Relaxed structures from a DFT study of a Ge dangling bond (backed by three Ge) near the interface of GeO2 on Ge(001)

They can include metastable forms and reference structures, such as a clean host or a free molecule. Learned potentials proposed many of the starting structures, and made any amorphous part.

A reaction's end (Ge124H7O63, charge +1), relaxed in r2SCAN:
194
Lattice="11.3532 0 0 0 11.3532 0 0.4811 -0.3806 28.5721" pbc="T T T"
O 10.885 9.936 0.022
H 4.215 9.248 0.114
O 4.99 4.928 0.188
O 5.788 0.49 0.558
O 8.688 8.222 0.794
O 3.174 2.874 0.855
H 11.183 5.394 0.958
Ge 7.186 1.319 1.305
Ge 9.856 9.449 1.376
Ge 1.986 1.681 1.453
Ge 10.214 4.354 1.522
Ge 4.321 4.038 1.559
Ge 7.51 7.136 1.641
Ge 3.961 9.27 1.607
Ge 2.133 7.562 1.807
Ge 8.641 11.197 2.644
Ge 0.206 2.762 2.783
Ge 3.066 11.239 2.771
Ge 5.942 2.765 2.852
Ge 3.014 5.58 2.912
Ge 0.14 8.428 2.9
Ge 5.828 8.373 2.901
Ge 8.774 5.598 3.021
Ge 10.104 1.263 4.109
Ge 4.518 1.273 4.22
Ge 7.263 9.868 4.216
Ge 1.56 4.165 4.284
Ge 7.302 4.159 4.322
Ge 1.589 9.915 4.265
Ge 4.483 6.943 4.358
Ge 10.2 6.988 4.392
Ge 3.049 2.715 5.609
Ge 8.739 2.684 5.627
Ge 3.02 8.432 5.664
Ge 8.693 8.453 5.654
Ge 0.124 11.276 5.66
Ge 5.898 11.256 5.695
Ge 5.872 5.527 5.76
Ge 0.224 5.553 5.777
Ge 1.594 1.332 7.04
Ge 7.316 1.316 7.097
Ge 4.425 4.109 7.115
Ge 10.116 4.112 7.098
Ge 1.638 7.006 7.128
Ge 7.293 7.021 7.082
Ge 4.452 9.834 7.082
Ge 10.095 9.846 7.104
Ge 3.006 -0.094 8.452
Ge 8.698 -0.094 8.542
Ge 0.199 2.723 8.507
Ge 5.874 2.714 8.506
Ge 3.039 5.567 8.534
Ge 8.694 5.574 8.467
Ge 0.175 8.412 8.5
Ge 5.863 8.414 8.507
Ge 4.417 1.304 9.891
Ge 10.145 1.313 9.942
Ge 1.599 4.144 9.938
Ge 7.281 4.176 9.889
Ge 4.469 6.988 9.939
Ge 10.1 6.978 9.904
Ge 1.614 9.835 9.882
Ge 7.264 9.833 9.942
Ge 0.216 -0.132 11.325
Ge 5.794 -0.113 11.322
Ge 3.033 2.719 11.339
Ge 8.719 2.792 11.293
Ge 5.869 5.548 11.344
Ge 11.512 5.566 11.323
Ge 3.034 8.438 11.308
Ge 8.685 8.391 11.333
Ge 7.214 1.4 12.612
Ge 1.596 7.012 12.679
Ge 10.142 9.802 12.72
Ge 1.642 1.262 12.754
Ge 4.429 4.153 12.771
Ge 10.118 4.165 12.785
Ge 7.262 6.972 12.761
Ge 4.399 9.838 12.805
Ge 8.639 -0.035 13.91
Ge 11.582 2.687 14.118
Ge 2.971 5.601 14.114
Ge 5.852 2.723 14.175
Ge 8.701 5.611 14.205
Ge 5.804 8.37 14.169
Ge 11.584 8.379 14.168
Ge 3.004 -0.111 14.304
Ge 7.324 9.868 15.335
Ge 10.073 1.243 15.393
Ge 1.629 4.126 15.525
Ge 7.259 4.174 15.581
Ge 4.293 7.02 15.624
Ge 10.193 6.966 15.632
Ge 4.528 1.266 15.686
Ge 1.558 9.784 15.739
Ge 9.171 8.964 16.603
Ge 8.925 2.864 16.782
Ge 10.903 10.778 16.761
Ge 3.336 3.042 16.937
Ge 5.646 5.463 16.903
Ge 6.023 11.118 16.924
Ge 11.348 5.237 16.951
O 10.074 4.073 17.325
Ge 2.947 8.382 17.252
O 4.503 4.252 17.538
H 6.897 0.595 17.858
O 6.385 6.444 18.199
O 8.38 8.89 18.206
O 8.417 2.123 18.317
H 0.564 5.512 18.323
O 10.838 0.165 18.394
O 2.501 2.502 18.408
Ge 4.668 9.719 18.382
O 2.063 7.339 18.47
O 3.914 -0.257 19.221
O 10.623 7.46 19.26
O 6.73 3.91 19.553
O 5.47 8.75 19.646
O 1.132 9.637 19.579
Ge 0.929 7.905 19.691
Ge 9.188 8.41 19.674
Ge 8.215 2.986 19.813
Ge 6.35 7.245 19.757
Ge 11.152 10.727 19.912
Ge 2.619 3.013 20.072
O 9.643 3.912 20.164
O 3.823 4.262 20.263
O 1.12 3.754 20.541
O 7.946 7.499 20.471
O 9.785 9.81 20.549
Ge 5.492 4.431 20.702
Ge 3.953 0.238 20.881
O 11.698 0.572 21.019
O 5.671 6.151 20.965
O 2.96 1.646 21.094
O 7.995 1.883 21.15
Ge 10.926 3.78 21.335
O 5.595 0.615 21.355
O 1.199 7.446 21.357
O 3.427 10.256 21.866
Ge 6.517 1.9 22.085
O 5.822 3.505 22.148
O 10.789 5.296 22.158
O 5.649 8.468 22.495
O 10.649 2.562 22.557
Ge 11.379 0.978 22.683
Ge 11.716 6.652 22.68
Ge 4.368 9.515 23.125
O 10.357 -0.239 23.381
O 7.665 6.417 23.54
O 10.427 7.528 23.538
Ge 6.085 7.176 23.62
O 1.475 1.018 23.653
O 6.877 1.559 23.743
O 3.403 3.055 23.654
O 4.661 6.108 23.774
O 1.661 6.186 23.761
O 3.176 8.582 24.003
H 4.034 3.607 24.132
O 4.954 10.795 24.169
Ge 3.168 6.874 24.338
Ge 9.172 6.693 24.469
O 7.897 10.399 24.492
Ge 6.5 0.098 24.606
Ge 2.147 2.319 24.599
O 0.876 3.5 24.828
Ge 9.441 -0.158 24.875
O 9.846 5.154 24.984
O 5.977 8.164 25.082
H 9.282 1.252 25.395
Ge 11.063 4.256 25.854
O 8.701 7.633 25.886
O 2.864 1.66 26.058
O 3.036 6.568 26.072
O 10.095 10.158 26.126
O 6.404 0.638 26.273
O 0.466 7.906 26.348
O 1.597 10.432 26.31
Ge 7.059 7.976 26.424
O 10.309 2.967 26.769
Ge 11.534 9.566 26.849
O 0.592 5.222 27.038
Ge 1.539 6.68 26.959
Ge 2.655 0.247 27.051
O 6.412 6.562 27.214
O 6.823 9.383 27.441
O 4.148 10.764 27.451
Ge 5.902 10.892 27.52
O 8.088 4.307 27.703
Ge 9.345 3.191 28.231
Ge 6.963 5.443 28.439
O 1.799 0.703 28.51
O 8.607 1.611 28.532
H 2.009 6.932 28.479

A reaction's end (Ge124H7O63, charge +1), relaxed in r2SCAN:
194
Lattice="11.3532 0 0 0 11.3532 0 0.4811 -0.3806 28.5721" pbc="T T T"
O 4.992 4.831 0.094
H 4.354 9.279 0.08
O 5.788 0.561 0.586
O 3.097 2.884 0.797
O 8.573 8.208 0.787
H 11.125 5.418 0.992
Ge 7.209 1.358 1.321
Ge 9.736 9.468 1.311
Ge 2.078 7.488 1.396
Ge 1.97 1.654 1.46
Ge 4.28 4.023 1.506
Ge 3.911 9.214 1.524
Ge 10.178 4.354 1.557
Ge 7.443 7.104 1.669
Ge 0.176 8.424 2.679
Ge 3.069 11.204 2.738
Ge 8.604 11.19 2.661
Ge 0.185 2.746 2.779
Ge 5.915 2.785 2.832
Ge 2.973 5.621 2.784
Ge 5.754 8.359 2.89
Ge 8.739 5.603 3.043
Ge 10.068 1.263 4.105
Ge 4.501 1.27 4.189
Ge 1.554 4.2 4.216
Ge 1.529 9.895 4.167
Ge 7.201 9.865 4.197
Ge 7.256 4.168 4.325
Ge 4.407 6.919 4.307
Ge 10.219 7.05 4.285
Ge 3.027 2.732 5.559
Ge 8.705 2.69 5.615
Ge 2.962 8.431 5.601
Ge 8.685 8.463 5.594
Ge 0.114 11.263 5.61
Ge 5.821 5.546 5.733
Ge 0.205 5.588 5.704
Ge 5.862 11.26 5.682
Ge 1.573 1.337 6.988
Ge 10.103 4.139 7.045
Ge 7.278 7.03 7.031
Ge 4.405 9.827 7.037
Ge 7.292 1.313 7.082
Ge 4.401 4.108 7.089
Ge 1.61 7.01 7.094
Ge 10.075 9.85 7.066
Ge 2.982 -0.087 8.414
Ge 8.675 5.584 8.428
Ge 8.684 -0.097 8.514
Ge 0.183 2.736 8.456
Ge 5.852 2.715 8.484
Ge 3.014 5.57 8.502
Ge 0.15 8.414 8.469
Ge 5.845 8.421 8.459
Ge 1.594 9.839 9.85
Ge 4.396 1.302 9.865
Ge 10.132 1.325 9.901
Ge 1.58 4.144 9.909
Ge 7.268 4.181 9.857
Ge 4.455 6.992 9.9
Ge 10.077 6.982 9.878
Ge 7.243 9.834 9.912
Ge 0.203 -0.122 11.291
Ge 5.777 -0.112 11.299
Ge 3.021 2.723 11.318
Ge 8.706 2.793 11.262
Ge 5.854 5.554 11.312
Ge 11.496 5.569 11.296
Ge 3.023 8.442 11.275
Ge 8.665 8.396 11.312
Ge 7.201 1.401 12.588
Ge 1.592 7.011 12.648
Ge 1.631 1.261 12.732
Ge 7.24 6.974 12.742
Ge 10.133 9.814 12.693
Ge 4.427 4.157 12.752
Ge 10.104 4.164 12.758
Ge 4.387 9.837 12.785
Ge 8.628 -0.03 13.891
Ge 11.573 2.689 14.093
Ge 2.969 5.607 14.096
Ge 11.586 8.386 14.134
Ge 5.854 2.727 14.163
Ge 8.681 5.605 14.176
Ge 5.786 8.37 14.161
Ge 2.998 -0.111 14.287
Ge 7.322 9.865 15.319
Ge 10.066 1.248 15.375
Ge 1.63 4.121 15.5
Ge 7.264 4.17 15.585
Ge 4.279 7.019 15.631
Ge 10.187 6.963 15.575
Ge 4.525 1.266 15.673
Ge 1.561 9.776 15.729
Ge 9.17 8.942 16.577
Ge 10.892 10.763 16.718
Ge 8.957 2.882 16.793
Ge 6.041 -0.224 16.911
Ge 3.334 3.042 16.929
Ge 11.36 5.263 16.905
Ge 5.64 5.457 16.904
O 10.112 4.087 17.343
Ge 2.958 8.405 17.282
O 4.491 4.254 17.549
H 6.922 0.622 17.827
H 0.596 5.634 18.246
O 6.381 6.423 18.21
O 8.404 8.819 18.187
O 10.817 0.16 18.343
O 8.478 2.15 18.345
O 2.501 2.496 18.401
Ge 4.714 9.72 18.39
O 2.1 7.44 18.584
O 3.962 11.089 19.24
O 10.682 7.495 19.37
O 6.745 3.891 19.58
Ge 9.196 8.4 19.683
O 5.497 8.738 19.66
O 1.114 9.746 19.726
Ge 8.256 3.013 19.834
Ge 6.358 7.219 19.769
Ge 0.968 8.006 19.803
Ge 11.07 10.793 19.9
Ge 2.612 2.975 20.072
O 9.638 4.007 20.211
O 3.854 4.172 20.327
O 1.138 3.786 20.519
O 7.96 7.473 20.475
O 9.711 9.856 20.521
Ge 5.52 4.404 20.742
Ge 3.972 0.237 20.897
O 11.463 0.752 20.952
O 5.666 6.13 20.977
O 2.855 1.56 21.066
O 8.058 1.903 21.17
O 5.601 0.688 21.349
Ge 10.962 3.888 21.334
O 1.279 7.55 21.47
O 3.492 10.244 21.892
Ge 6.586 1.901 22.116
O 5.887 3.509 22.208
O 10.882 5.397 22.176
Ge 11.185 1.07 22.638
O 10.709 2.746 22.636
O 5.693 8.432 22.568
Ge 0.441 6.731 22.772
O 9.989 -0.021 23.23
Ge 4.426 9.517 23.162
O 3.41 2.712 23.613
O 10.465 7.582 23.6
O 1.216 0.9 23.71
O 7.015 1.499 23.746
O 7.714 6.433 23.682
Ge 6.118 7.185 23.747
O 4.675 6.147 23.936
O 1.697 6.265 23.914
H 3.93 3.422 24.009
O 3.225 8.642 24.089
O 5.026 10.823 24.162
Ge 3.199 6.955 24.517
Ge 2.087 2.129 24.575
Ge 9.234 6.778 24.568
Ge 6.569 0.086 24.655
O 7.921 10.319 24.668
Ge 9.527 -0.318 24.895
O 1.055 3.525 24.904
O 10.041 5.295 25.13
O 6.029 8.223 25.17
O 10.554 9.759 25.495
H 9.532 0.914 25.776
Ge 11.168 4.235 25.859
O 8.749 7.656 26.012
O 2.704 1.464 26.064
O 6.419 0.676 26.298
O 3.135 6.734 26.267
Ge 7.096 8.015 26.523
O 1.745 10.043 26.588
O 10.407 3.007 26.821
O 11.796 7.647 26.914
Ge 11.504 9.386 26.882
Ge 2.64 0.083 27.123
O 0.998 5.068 27.119
H 1.63 4.36 27.328
O 6.411 6.596 27.266
Ge 1.872 6.794 27.481
O 6.913 9.447 27.508
O 4.207 10.755 27.474
O 8.123 4.35 27.65
Ge 5.947 10.932 27.559
Ge 9.34 3.225 28.244
Ge 6.945 5.409 28.442
O 10.748 9.876 28.377
O 1.768 0.618 28.54
O 8.6 1.645 28.512

A reaction's end (Ge124H7O63, charge +1), relaxed in r2SCAN:
194
Lattice="11.3532 0 0 0 11.3532 0 0.4811 -0.3806 28.5721" pbc="T T T"
H 4.386 9.271 0.042
O 5.062 4.8 0.098
O 5.812 0.589 0.568
O 3.192 2.834 0.798
O 8.618 8.203 0.794
H 10.917 5.681 1.242
Ge 7.229 1.38 1.301
Ge 10.414 4.24 1.289
Ge 2.043 7.429 1.258
Ge 9.776 9.485 1.292
Ge 2.043 1.618 1.421
Ge 4.303 4.03 1.505
Ge 3.877 9.158 1.459
Ge 7.428 7.144 1.627
H 9.184 4.414 2.384
Ge 0.221 8.419 2.626
Ge 8.616 11.197 2.631
Ge 2.97 5.647 2.732
Ge 3.094 11.158 2.697
Ge 0.296 2.722 2.764
Ge 5.92 2.787 2.829
Ge 5.732 8.378 2.863
Ge 8.555 5.75 3.243
Ge 10.072 1.286 4.062
Ge 1.536 9.891 4.144
Ge 4.505 1.248 4.165
Ge 1.6 4.22 4.202
Ge 7.203 9.874 4.167
Ge 4.399 6.922 4.281
Ge 10.289 7.07 4.275
Ge 7.175 4.134 4.415
Ge 3.036 2.719 5.545
Ge 8.723 2.69 5.62
Ge 2.963 8.435 5.586
Ge 8.68 8.459 5.569
Ge 0.119 11.276 5.576
Ge 0.227 5.574 5.702
Ge 5.867 11.254 5.67
Ge 5.765 5.57 5.774
Ge 1.573 1.336 6.975
Ge 10.11 4.144 7.046
Ge 7.276 7.035 7.03
Ge 4.407 9.825 7.027
Ge 10.081 9.856 7.04
Ge 7.296 1.306 7.073
Ge 4.376 4.094 7.109
Ge 1.62 7.013 7.087
Ge 2.982 -0.089 8.404
Ge 8.675 5.587 8.424
Ge 8.685 -0.105 8.504
Ge 0.188 2.734 8.452
Ge 5.856 2.712 8.481
Ge 3 5.568 8.514
Ge 0.15 8.418 8.454
Ge 5.843 8.426 8.459
Ge 1.593 9.84 9.842
Ge 4.395 1.3 9.86
Ge 10.132 1.321 9.893
Ge 1.57 4.143 9.917
Ge 7.269 4.182 9.853
Ge 4.455 6.991 9.898
Ge 10.077 6.988 9.871
Ge 7.242 9.836 9.911
Ge 0.202 -0.123 11.287
Ge 5.775 -0.111 11.297
Ge 3.02 2.722 11.315
Ge 8.707 2.791 11.256
Ge 5.854 5.553 11.31
Ge 11.488 5.574 11.297
Ge 3.02 8.442 11.271
Ge 8.665 8.397 11.309
Ge 7.201 1.402 12.584
Ge 1.588 7.013 12.649
Ge 1.629 1.261 12.729
Ge 4.424 4.157 12.749
Ge 7.24 6.976 12.739
Ge 10.132 9.814 12.691
Ge 10.1 4.165 12.757
Ge 4.384 9.838 12.783
Ge 8.625 -0.03 13.889
Ge 11.571 2.69 14.091
Ge 2.966 5.608 14.094
Ge 11.584 8.391 14.137
Ge 5.852 2.727 14.158
Ge 8.68 5.608 14.176
Ge 5.784 8.371 14.159
Ge 2.994 -0.111 14.286
Ge 7.318 9.866 15.318
Ge 10.064 1.247 15.372
Ge 1.629 4.122 15.5
Ge 7.259 4.172 15.578
Ge 4.275 7.021 15.628
Ge 10.184 6.967 15.578
Ge 4.524 1.267 15.668
Ge 1.558 9.781 15.735
Ge 9.167 8.949 16.581
Ge 10.888 10.771 16.731
Ge 8.948 2.88 16.782
Ge 6.034 -0.225 16.91
Ge 3.333 3.04 16.928
Ge 11.357 5.265 16.905
Ge 5.638 5.461 16.898
O 10.107 4.086 17.32
Ge 2.957 8.407 17.285
O 4.487 4.258 17.538
H 6.922 0.622 17.817
O 6.382 6.437 18.19
O 8.398 8.835 18.188
O 8.461 2.147 18.325
H 0.587 5.628 18.25
O 10.798 0.17 18.351
O 2.509 2.478 18.393
Ge 4.712 9.719 18.397
O 2.093 7.44 18.575
O 10.679 7.508 19.335
O 3.957 11.078 19.251
O 6.743 3.896 19.558
Ge 9.196 8.406 19.681
O 5.505 8.739 19.656
O 1.109 9.756 19.686
Ge 8.249 3.009 19.82
Ge 6.36 7.216 19.761
Ge 0.961 8.017 19.794
Ge 11.071 10.803 19.91
Ge 2.608 2.961 20.069
O 9.639 3.993 20.174
O 3.854 4.157 20.306
O 1.133 3.776 20.489
O 7.963 7.467 20.464
O 9.716 9.855 20.525
Ge 5.517 4.399 20.723
Ge 3.964 0.222 20.913
O 11.479 0.753 20.962
O 5.653 6.127 20.953
O 2.849 1.548 21.064
O 8.045 1.893 21.148
O 5.593 0.682 21.349
Ge 10.958 3.899 21.311
O 1.258 7.592 21.466
O 3.484 10.228 21.905
Ge 6.579 1.901 22.105
O 10.869 5.44 22.084
O 5.896 3.515 22.189
O 10.699 2.767 22.613
O 5.673 8.412 22.579
Ge 11.212 1.101 22.651
Ge 0.415 6.747 22.757
O 10.024 -0.007 23.232
Ge 4.408 9.495 23.183
O 3.435 2.768 23.579
O 10.436 7.588 23.583
O 1.245 0.969 23.716
O 7.005 1.504 23.736
O 7.698 6.421 23.701
Ge 6.103 7.17 23.763
H 3.945 3.5 23.947
O 1.676 6.267 23.879
O 4.661 6.132 23.957
O 3.222 8.621 24.126
O 5.018 10.813 24.166
Ge 3.171 6.925 24.536
Ge 6.564 0.084 24.637
Ge 2.117 2.217 24.572
Ge 9.24 6.745 24.575
O 7.919 10.324 24.639
Ge 9.521 -0.302 24.884
O 1.091 3.6 24.879
O 10.066 5.272 25.07
O 6.015 8.221 25.181
O 10.513 9.77 25.522
H 9.498 0.935 25.755
Ge 11.262 4.322 25.916
O 2.799 1.503 26.016
O 8.745 7.632 26.02
O 6.428 0.682 26.282
O 3.056 6.647 26.268
Ge 7.104 8.028 26.513
O 1.732 10.141 26.504
O 10.378 2.981 26.661
O 11.79 7.706 26.917
Ge 11.533 9.429 26.867
Ge 2.663 0.137 27.071
O 0.789 5.078 27.257
O 6.405 6.63 27.301
Ge 1.715 6.598 27.416
O 6.92 9.461 27.506
O 4.207 10.782 27.499
Ge 5.949 10.945 27.546
O 8.171 4.399 27.612
Ge 9.373 3.212 28.078
Ge 6.973 5.414 28.417
O 10.797 9.92 28.387
O 1.791 0.659 28.503
O 8.633 1.677 28.505

A reaction's end (Ge124H7O63, charge +1), relaxed in r2SCAN:
194
Lattice="11.3532 0 0 0 11.3532 0 0.4811 -0.3806 28.5721" pbc="T T T"
O 5.016 4.814 0.109
H 4.346 9.282 0.073
O 5.778 0.533 0.586
O 3.138 2.849 0.819
O 8.602 8.211 0.778
H 11.111 5.357 1.031
Ge 7.194 1.34 1.316
Ge 9.76 9.475 1.313
Ge 2.079 7.476 1.382
Ge 1.98 1.643 1.454
Ge 4.292 4.016 1.518
Ge 3.91 9.207 1.518
Ge 10.136 4.287 1.591
Ge 7.459 7.115 1.652
Ge 0.186 8.417 2.68
Ge 3.065 11.191 2.736
Ge 8.605 11.184 2.659
Ge 0.2 2.719 2.796
Ge 5.921 2.776 2.838
Ge 2.973 5.616 2.778
Ge 5.76 8.356 2.88
Ge 8.733 5.612 3.049
Ge 10.068 1.248 4.114
Ge 4.5 1.26 4.187
Ge 1.558 4.197 4.219
Ge 1.534 9.884 4.173
Ge 7.202 9.86 4.196
Ge 7.261 4.159 4.33
Ge 4.413 6.913 4.299
Ge 10.228 7.046 4.287
Ge 3.029 2.725 5.559
Ge 8.712 2.685 5.62
Ge 2.971 8.422 5.602
Ge 8.687 8.457 5.593
Ge 0.116 11.25 5.617
Ge 5.822 5.54 5.732
Ge 0.207 5.582 5.709
Ge 5.863 11.253 5.683
Ge 1.574 1.332 6.99
Ge 7.279 7.024 7.03
Ge 4.408 9.821 7.04
Ge 7.292 1.309 7.082
Ge 4.401 4.103 7.09
Ge 10.106 4.135 7.051
Ge 1.615 7.005 7.095
Ge 10.075 9.842 7.071
Ge 2.983 -0.092 8.416
Ge 8.675 5.58 8.43
Ge 8.684 -0.101 8.516
Ge 0.186 2.732 8.46
Ge 5.853 2.712 8.485
Ge 3.015 5.565 8.505
Ge 0.153 8.409 8.472
Ge 5.847 8.416 8.461
Ge 4.397 1.299 9.867
Ge 10.131 1.321 9.904
Ge 1.581 4.141 9.913
Ge 7.268 4.179 9.859
Ge 4.456 6.989 9.902
Ge 10.079 6.978 9.88
Ge 1.594 9.837 9.852
Ge 7.243 9.831 9.915
Ge 0.203 -0.124 11.294
Ge 5.778 -0.114 11.301
Ge 3.021 2.721 11.32
Ge 8.706 2.792 11.264
Ge 5.854 5.552 11.315
Ge 11.497 5.567 11.3
Ge 3.023 8.44 11.278
Ge 8.667 8.394 11.314
Ge 7.201 1.401 12.59
Ge 1.63 1.261 12.735
Ge 1.591 7.011 12.653
Ge 7.241 6.974 12.743
Ge 10.132 9.812 12.695
Ge 4.425 4.156 12.755
Ge 10.104 4.164 12.762
Ge 4.386 9.837 12.788
Ge 8.628 -0.03 13.893
Ge 11.573 2.689 14.097
Ge 2.968 5.607 14.1
Ge 11.584 8.387 14.14
Ge 5.852 2.727 14.165
Ge 8.682 5.607 14.179
Ge 5.787 8.371 14.163
Ge 2.996 -0.11 14.29
Ge 7.32 9.866 15.321
Ge 10.064 1.249 15.378
Ge 1.628 4.123 15.505
Ge 7.261 4.173 15.584
Ge 4.279 7.022 15.633
Ge 10.185 6.966 15.584
Ge 4.523 1.268 15.675
Ge 1.558 9.78 15.734
Ge 9.168 8.95 16.583
Ge 10.892 10.77 16.731
Ge 8.95 2.882 16.791
Ge 6.037 -0.223 16.913
Ge 3.333 3.045 16.934
Ge 11.356 5.263 16.912
Ge 5.641 5.462 16.906
O 10.107 4.085 17.338
Ge 2.955 8.407 17.284
O 4.492 4.257 17.548
H 6.921 0.621 17.827
O 6.384 6.428 18.21
O 8.397 8.837 18.192
O 8.463 2.148 18.338
H 0.589 5.625 18.257
O 10.816 0.172 18.354
O 2.502 2.5 18.407
Ge 4.708 9.725 18.393
O 2.095 7.438 18.58
O 3.958 11.093 19.247
O 10.675 7.507 19.352
O 6.739 3.896 19.575
Ge 9.194 8.416 19.684
O 5.495 8.743 19.659
O 1.117 9.749 19.709
Ge 8.247 3.01 19.83
Ge 6.36 7.228 19.768
Ge 0.961 8.01 19.795
Ge 11.081 10.801 19.91
Ge 2.613 2.986 20.078
O 9.637 3.994 20.192
O 3.851 4.191 20.318
O 1.136 3.792 20.524
O 7.96 7.487 20.477
O 9.72 9.864 20.528
Ge 5.516 4.413 20.737
Ge 3.965 0.239 20.905
O 11.497 0.748 20.968
O 5.672 6.138 20.978
O 2.868 1.577 21.076
O 8.046 1.902 21.167
Ge 10.952 3.889 21.328
O 5.595 0.679 21.363
O 1.257 7.563 21.466
O 3.47 10.252 21.901
Ge 6.574 1.907 22.115
O 10.853 5.411 22.143
O 5.881 3.517 22.201
O 10.694 2.748 22.627
O 5.665 8.44 22.56
Ge 11.217 1.085 22.652
Ge 0.412 6.736 22.76
O 10.04 -0.033 23.237
Ge 4.4 9.518 23.171
O 3.393 2.825 23.59
O 10.439 7.578 23.6
O 1.248 0.966 23.727
O 7.687 6.427 23.653
Ge 6.093 7.178 23.721
O 6.989 1.517 23.751
O 4.65 6.136 23.904
O 1.667 6.264 23.897
H 3.941 3.509 23.995
O 3.208 8.632 24.098
O 5.001 10.823 24.173
Ge 3.176 6.937 24.497
Ge 6.547 0.094 24.648
Ge 2.107 2.216 24.584
Ge 9.204 6.756 24.552
O 7.902 10.333 24.624
Ge 9.503 -0.303 24.883
O 1.033 3.584 24.887
O 9.994 5.258 25.086
O 6.001 8.203 25.156
O 10.458 9.758 25.554
H 9.485 0.946 25.739
Ge 11.149 4.252 25.862
O 2.785 1.552 26.048
O 8.715 7.617 26.005
O 3.108 6.666 26.24
O 6.414 0.672 26.298
Ge 7.068 7.999 26.506
O 1.688 10.216 26.459
O 10.418 3.014 26.842
O 0.512 7.745 26.887
Ge 11.521 9.466 26.875
Ge 2.652 0.164 27.088
O 0.85 5.144 27.164
O 6.38 6.593 27.275
Ge 1.867 6.79 27.463
O 6.891 9.437 27.486
O 4.184 10.762 27.464
O 8.134 4.363 27.643
Ge 5.928 10.924 27.551
H 0.639 4.757 28.036
Ge 9.315 3.204 28.236
Ge 6.947 5.413 28.439
O 10.816 9.911 28.413
O 1.775 0.651 28.52
O 8.565 1.632 28.492
